Relaxed surfaces of ZnMgAs2K2 (P-4m2)

Miller indices refer to the conventional cell with roughly a = 4.3 Å, c = 7.6 Å. A slab's termination, or an adsorbate's site, needn't be the most stable one. Unless it was free, the lattice is the bulk crystal's, which may come from another functional.

A (001) slab (4 As, 4 K, 2 Mg and 2 Zn atoms), relaxed in r2SCAN+rVV10:
12
Lattice="4.3281 0 0 0 4.3281 0 0 0 28.526" pbc="T T F"
K 0 2.164 7.588
As 2.164 0 8.855
Zn 0 0 10.358
Mg 2.164 2.164 10.359
As 0 2.164 11.862
K 2.164 0 13.12
K 0 2.164 15.406
As 2.164 0 16.664
Zn 0 0 18.168
Mg 2.164 2.164 18.167
As 0 2.164 19.671
K 2.164 0 20.937

A (001) slab (6 As, 6 K, 3 Mg and 3 Zn atoms), relaxed in r2SCAN+rVV10 with the first 6 atoms held:
18
Lattice="4.3281 0 0 0 4.3281 0 0 0 36.0928" pbc="T T F"
K 0 2.164 15.347
As 2.164 0 16.562
Zn 0 0 18.046
Mg 2.164 2.164 18.046
As 0 2.164 19.531
K 2.164 0 20.746
K 0 2.164 7.492
As 2.164 0 8.767
Zn 0 0 10.273
Mg 2.164 2.164 10.273
As 0 2.164 11.781
K 2.164 0 13.037
K 0 2.164 23.056
As 2.164 0 24.312
Zn 0 0 25.82
Mg 2.164 2.164 25.82
As 0 2.164 27.326
K 2.164 0 28.6
